Relaxed structures from a DFT study of Hf(OiPr)4 adsorbed on TiN(111), with a full layer of NH in the places of the next N

They can include metastable forms and reference structures, such as a clean host or a free molecule. Learned potentials proposed many of the starting structures, and made any amorphous part.

A slab (C12H47HfN76O23Ti76), relaxed in rev-vdW-DF2 with the first 76 atoms held:
235
Lattice="13.0385 0 0 -6.5193 11.2917 0 0 0 34.0476" pbc="T T F"
O 1.715 0.198 5.007
O 6.863 0.792 5.007
O 12.009 1.387 5.007
O 4.118 1.981 5.007
O 9.264 2.576 5.007
O 1.373 3.169 5.007
O 6.519 3.764 5.007
O -1.373 4.358 5.007
O 3.774 4.953 5.007
O 8.921 5.547 5.007
O 1.029 6.142 5.007
O 6.177 6.735 5.007
O -1.715 7.329 5.007
O 3.431 7.924 5.007
O -4.46 8.518 5.007
O 0.686 9.113 5.007
O 5.833 9.707 5.007
O -2.059 10.301 5.007
O 3.088 10.895 5.007
Ti 3.431 0.397 5.958
Ti 8.578 0.99 5.958
Ti 0.686 1.585 5.958
Ti 5.833 2.179 5.958
Ti 10.979 2.773 5.958
Ti 3.088 3.368 5.958
Ti 8.234 3.962 5.958
Ti 0.344 4.556 5.958
Ti 5.49 5.15 5.958
Ti -2.401 5.745 5.958
Ti 2.745 6.339 5.958
Ti 7.892 6.934 5.958
Ti 0 7.527 5.958
Ti 5.147 8.122 5.958
Ti -2.745 8.716 5.958
Ti 2.401 9.311 5.958
Ti -5.49 9.905 5.958
Ti -0.344 10.5 5.958
Ti 4.804 11.094 5.958
N 0 0 7.18
N 5.147 0.595 7.18
N 10.293 1.189 7.18
N 2.401 1.782 7.18
N 7.549 2.377 7.18
N -0.344 2.971 7.18
N 4.804 3.566 7.18
N 9.951 4.16 7.18
N 2.059 4.755 7.18
N 7.205 5.348 7.18
N -0.686 5.943 7.18
N 4.46 6.537 7.18
N -3.431 7.132 7.18
N 1.715 7.726 7.18
N 6.863 8.321 7.18
N -1.029 8.915 7.18
N 4.118 9.508 7.18
N -3.774 10.103 7.18
N 1.373 10.697 7.18
Ti 1.715 0.198 8.401
Ti 6.863 0.792 8.401
Ti 12.009 1.387 8.401
Ti 4.118 1.981 8.401
Ti 9.264 2.576 8.401
Ti 1.373 3.169 8.401
Ti 6.519 3.764 8.401
Ti -1.373 4.358 8.401
Ti 3.774 4.953 8.401
Ti 8.921 5.547 8.401
Ti 1.029 6.142 8.401
Ti 6.177 6.735 8.401
Ti -1.715 7.329 8.401
Ti 3.431 7.924 8.401
Ti -4.46 8.518 8.401
Ti 0.686 9.113 8.401
Ti 5.833 9.707 8.401
Ti -2.059 10.301 8.401
Ti 3.088 10.895 8.401
N 3.43 0.397 9.622
N 8.577 0.991 9.623
N 0.689 1.582 9.623
N 5.829 2.182 9.626
N 10.98 2.772 9.621
N 3.088 3.367 9.623
N 8.233 3.963 9.623
N 0.343 4.554 9.62
N 5.489 5.152 9.624
N -2.401 5.745 9.62
N 2.746 6.341 9.624
N 7.894 6.934 9.625
N 0.001 7.529 9.622
N 5.153 8.123 9.625
N -2.743 8.716 9.624
N 2.404 9.311 9.621
N -5.489 9.904 9.624
N -0.344 10.501 9.621
N 4.805 11.092 9.624
Ti 5.142 0.595 10.843
Ti 10.296 1.189 10.844
Ti 7.546 2.381 10.841
Ti -0.34 2.966 10.841
Ti 9.95 4.159 10.841
Ti 2.059 4.754 10.841
Ti 7.203 5.35 10.843
Ti -0.685 5.941 10.842
Ti 4.464 6.54 10.846
Ti -3.428 7.127 10.85
Ti 1.716 7.733 10.847
Ti -1.022 8.914 10.846
Ti 4.123 9.503 10.848
Ti -3.77 10.106 10.847
Ti 1.37 10.692 10.849
Ti -6.519 11.29 10.846
Ti 2.405 1.782 10.851
Ti 4.798 3.575 10.859
Ti 6.874 8.321 10.862
N 1.72 0.196 12.07
N 6.857 0.797 12.055
N 12.012 1.384 12.065
N 4.117 1.981 12.075
N 9.264 2.576 12.061
N 1.376 3.169 12.065
N 6.518 3.765 12.069
N -1.375 4.355 12.058
N 3.766 4.959 12.071
N 8.922 5.547 12.067
N 1.023 6.146 12.053
N 6.176 6.736 12.074
N -1.703 7.324 12.063
N 3.428 7.931 12.068
N -4.45 8.517 12.072
N 0.685 9.104 12.074
N 5.834 9.705 12.073
N -2.054 10.303 12.061
N 3.09 10.895 12.06
Ti 3.445 0.397 13.314
Ti 8.583 0.994 13.293
Ti 0.689 1.579 13.302
Ti 5.827 2.171 13.311
Ti 10.984 2.77 13.301
Ti 3.081 3.375 13.32
Ti 8.233 3.962 13.294
Ti 0.342 4.553 13.28
Ti 5.49 5.156 13.302
Ti -2.384 5.742 13.314
Ti 2.746 6.323 13.255
Ti 7.898 6.932 13.315
Ti -0.007 7.514 13.3
Ti 5.138 8.126 13.319
Ti -2.759 8.71 13.26
Ti 2.393 9.336 13.301
Ti -5.483 9.904 13.305
Ti -0.336 10.504 13.273
Ti 4.807 11.087 13.3
N -0.694 5.926 14.346
N 1.388 10.72 14.338
N 5.155 0.585 14.385
N 10.299 1.191 14.369
N 2.401 1.781 14.385
N 7.549 2.373 14.374
N -0.341 2.968 14.37
N 4.804 3.571 14.384
N 9.949 4.155 14.372
N 2.048 4.766 14.375
N 7.205 5.347 14.385
N 4.439 6.543 14.385
N -3.42 7.133 14.376
N 6.864 8.319 14.385
N 4.11 9.509 14.383
N -3.755 10.095 14.382
N -6.514 11.289 14.383
N 1.665 7.768 14.485
N -0.965 8.911 14.477
H 2.271 7.394 15.234
H -1.656 8.965 15.249
H 5.282 0.46 15.398
H 10.282 1.163 15.392
H 2.413 1.78 15.409
H 7.544 2.375 15.398
H -0.319 2.98 15.393
H 4.803 3.556 15.408
H 9.958 4.172 15.396
H 1.96 4.864 15.393
H 7.218 5.339 15.41
H -0.454 5.954 15.36
H 4.471 6.474 15.407
H -3.342 7.116 15.399
H 6.86 8.321 15.409
H 3.994 9.525 15.402
H -3.782 10.129 15.405
H 1.188 10.824 15.358
H 6.51 11.283 15.407
Hf 0.405 8.463 16.392
H 8.668 1.244 16.819
H -1.364 4.385 16.773
O 0.442 6.447 16.832
H 4.788 8.2 16.786
H -3.997 8.59 16.811
O 0.332 10.475 16.853
H 1.059 3.882 17.345
H -2.107 5.912 17.348
O -1.387 8.33 17.327
O 2.179 8.576 17.345
H 6.228 1.738 17.357
H 2.875 10.994 17.378
C -1.421 5.096 17.615
H 2.98 6.695 17.64
H -2.23 10.19 17.633
C 8.715 0.522 17.651
C -0.032 5.668 17.916
C 4.508 8.204 17.851
C -3.711 8.635 17.874
C 0.802 11.251 17.94
C 3.064 7.731 18.042
C -2.279 9.154 18.039
C 6.331 1.085 18.241
C 0.958 4.543 18.224
H 4.623 9.231 18.234
H -3.795 7.619 18.293
H 5.212 7.552 18.392
H -4.431 9.285 18.395
H 5.337 0.683 18.485
H 9.119 1.042 18.534
H -1.822 4.562 18.491
H 1.952 4.944 18.467
H -0.127 6.314 18.814
H 0.889 10.603 18.838
H 6.674 1.7 19.087
H 0.612 3.933 19.073
C 2.696 7.701 19.525
C -1.891 9.195 19.517
H -0.86 9.558 19.636
H 1.657 7.367 19.658
H -1.948 8.181 19.942
H 2.788 8.714 19.949
H 3.356 7.024 20.09
H -2.561 9.854 20.091

A slab (C12H47HfN76O23Ti76), relaxed in vdW-DF2 with the first 76 atoms held:
235
Lattice="13.3432 0 0 -6.6716 11.5556 0 0 0 34.8432" pbc="T T F"
O 1.756 0.203 5.124
O 7.023 0.811 5.124
O 12.289 1.419 5.124
O 4.214 2.027 5.124
O 9.48 2.636 5.124
O 1.405 3.243 5.124
O 6.671 3.852 5.124
O -1.405 4.46 5.124
O 3.862 5.069 5.124
O 9.13 5.676 5.124
O 1.054 6.285 5.124
O 6.321 6.893 5.124
O -1.756 7.5 5.124
O 3.511 8.109 5.124
O -4.564 8.717 5.124
O 0.702 9.326 5.124
O 5.97 9.933 5.124
O -2.107 10.542 5.124
O 3.16 11.15 5.124
Ti 3.511 0.406 6.098
Ti 8.778 1.014 6.098
Ti 0.702 1.622 6.098
Ti 5.97 2.23 6.098
Ti 11.236 2.838 6.098
Ti 3.16 3.446 6.098
Ti 8.427 4.055 6.098
Ti 0.351 4.663 6.098
Ti 5.618 5.271 6.098
Ti -2.457 5.879 6.098
Ti 2.809 6.487 6.098
Ti 8.076 7.096 6.098
Ti 0 7.703 6.098
Ti 5.267 8.312 6.098
Ti -2.809 8.92 6.098
Ti 2.458 9.529 6.098
Ti -5.618 10.136 6.098
Ti -0.352 10.745 6.098
Ti 4.916 11.353 6.098
N 0 0 7.348
N 5.268 0.609 7.348
N 10.534 1.216 7.348
N 2.458 1.824 7.348
N 7.725 2.433 7.348
N -0.352 3.041 7.348
N 4.916 3.649 7.348
N 10.183 4.257 7.348
N 2.107 4.866 7.348
N 7.373 5.473 7.348
N -0.702 6.082 7.348
N 4.564 6.69 7.348
N -3.511 7.299 7.348
N 1.756 7.906 7.348
N 7.023 8.515 7.348
N -1.054 9.123 7.348
N 4.214 9.73 7.348
N -3.862 10.339 7.348
N 1.405 10.947 7.348
Ti 1.756 0.203 8.597
Ti 7.023 0.811 8.597
Ti 12.289 1.419 8.597
Ti 4.214 2.027 8.597
Ti 9.48 2.636 8.597
Ti 1.405 3.243 8.597
Ti 6.671 3.852 8.597
Ti -1.405 4.46 8.597
Ti 3.862 5.069 8.597
Ti 9.13 5.676 8.597
Ti 1.054 6.285 8.597
Ti 6.321 6.893 8.597
Ti -1.756 7.5 8.597
Ti 3.511 8.109 8.597
Ti -4.564 8.717 8.597
Ti 0.702 9.326 8.597
Ti 5.97 9.933 8.597
Ti -2.107 10.542 8.597
Ti 3.16 11.15 8.597
N 3.511 0.409 9.844
N 8.78 1.013 9.846
N 0.705 1.622 9.848
N 5.967 2.228 9.848
N 11.239 2.838 9.846
N 8.426 4.053 9.847
N 5.617 5.271 9.847
N -2.456 5.877 9.843
N 8.075 7.093 9.844
N 0.002 7.705 9.848
N -2.808 8.92 9.845
N 2.46 9.527 9.846
N -5.618 10.138 9.845
N -0.351 10.746 9.846
N 4.916 11.352 9.846
N 3.158 3.45 9.851
N 0.349 4.666 9.851
N 2.807 6.489 9.851
N 5.273 8.312 9.851
Ti 13.341 -0.001 11.097
Ti 5.261 0.603 11.108
Ti 10.537 1.218 11.097
Ti 2.462 1.824 11.104
Ti 7.723 2.43 11.097
Ti -0.345 3.04 11.099
Ti 4.919 3.653 11.1
Ti 10.184 4.253 11.094
Ti 2.107 4.864 11.105
Ti 7.373 5.474 11.096
Ti -0.706 6.095 11.116
Ti 4.564 6.688 11.099
Ti -3.508 7.287 11.088
Ti 1.752 7.915 11.114
Ti 7.04 8.517 11.114
Ti -1.049 9.125 11.089
Ti 4.218 9.728 11.096
Ti -3.859 10.354 11.088
Ti 1.405 10.944 11.1
N 1.761 0.2 12.348
N 7.022 0.811 12.339
N 12.294 1.42 12.343
N 9.481 2.634 12.339
N 1.404 3.248 12.35
N 6.67 3.85 12.343
N -1.404 4.46 12.345
N 3.86 5.07 12.349
N 9.129 5.676 12.343
N 6.32 6.89 12.348
N -1.751 7.502 12.339
N 3.513 8.111 12.348
N -4.566 8.713 12.332
N 5.971 9.933 12.347
N -2.102 10.54 12.342
N 3.164 11.149 12.34
N 4.214 2.025 12.351
N 1.042 6.297 12.359
N 0.69 9.324 12.356
Ti -2.869 8.889 13.493
Ti 3.524 0.4 13.645
Ti 8.788 1.014 13.613
Ti 0.707 1.626 13.612
Ti 5.964 2.219 13.623
Ti 11.24 2.837 13.614
Ti 3.159 3.449 13.62
Ti 8.423 4.045 13.602
Ti 0.342 4.675 13.637
Ti 5.613 5.269 13.616
Ti -2.466 5.875 13.621
Ti 2.802 6.496 13.624
Ti 8.07 7.081 13.636
Ti -0.008 7.7 13.645
Ti 5.265 8.314 13.621
Ti 2.465 9.538 13.616
Ti -5.616 10.143 13.621
Ti -0.323 10.754 13.597
Ti 4.925 11.353 13.612
N 5.269 0.606 14.692
N 10.541 1.219 14.688
N 2.459 1.822 14.696
N 7.726 2.427 14.686
N -0.35 3.038 14.693
N 4.917 3.65 14.695
N 10.18 4.251 14.683
N 2.104 4.868 14.699
N 7.372 5.466 14.696
N -0.712 6.075 14.678
N 4.564 6.689 14.692
N -3.512 7.3 14.676
N 1.757 7.913 14.691
N 7.029 8.514 14.696
N 4.217 9.733 14.694
N -3.846 10.325 14.683
N 1.427 10.959 14.669
N -6.666 11.554 14.695
N -0.982 9.169 14.933
H -1.924 9.431 15.28
H 0.007 0.001 15.715
H 5.399 0.525 15.705
H 10.537 1.2 15.707
H 2.469 1.817 15.716
H 7.731 2.43 15.705
H -0.345 3.032 15.712
H 4.923 3.631 15.714
H 10.179 4.239 15.702
H 2.097 4.882 15.72
H 7.387 5.452 15.715
H -0.756 6.188 15.7
H 4.578 6.668 15.71
H -3.463 7.353 15.693
H 1.821 7.971 15.711
H 7.032 8.517 15.716
H 4.187 9.753 15.713
H -3.872 10.281 15.701
H 1.314 11.004 15.684
Hf -0.543 9.052 17.127
H 8.815 1.105 17.201
H 3.851 7.986 17.209
H 10.029 5.645 17.258
H -1.071 4.348 17.395
O -0.968 7.06 17.445
H -4.893 10.112 17.426
O -0.101 11.055 17.39
H 6.466 2.197 17.502
O 1.365 8.695 17.776
H 1.845 6.694 18.02
O -2.362 9.398 17.971
H 2.489 11.13 18.035
C 8.665 0.542 18.128
H -2.85 11.405 18.132
C -3.086 6.103 18.226
H -3.527 7.099 18.254
C 3.606 7.927 18.272
C 7.159 0.337 18.396
C -0.89 4.812 18.371
C -1.559 6.199 18.425
C 6.407 1.68 18.467
H 0.19 4.901 18.512
C 2.097 7.674 18.461
C -4.602 10.184 18.478
C -3.089 10.446 18.621
H 5.352 1.521 18.7
H 4.199 7.125 18.723
H 3.891 8.875 18.739
H 9.129 1.101 18.947
H -5.181 10.992 18.936
H 9.802 5.49 19.01
H -4.871 9.243 18.968
H -1.29 4.152 19.147
H 6.837 2.331 19.234
H -1.38 6.628 19.424
H 0.391 11.394 19.373
C 1.715 7.651 19.952
H 0.647 7.459 20.072
C -2.682 10.532 20.103
H -1.611 10.72 20.197
H 1.945 8.619 20.408
H 2.266 6.873 20.488
H -2.91 9.587 20.606
H -3.219 11.337 20.613
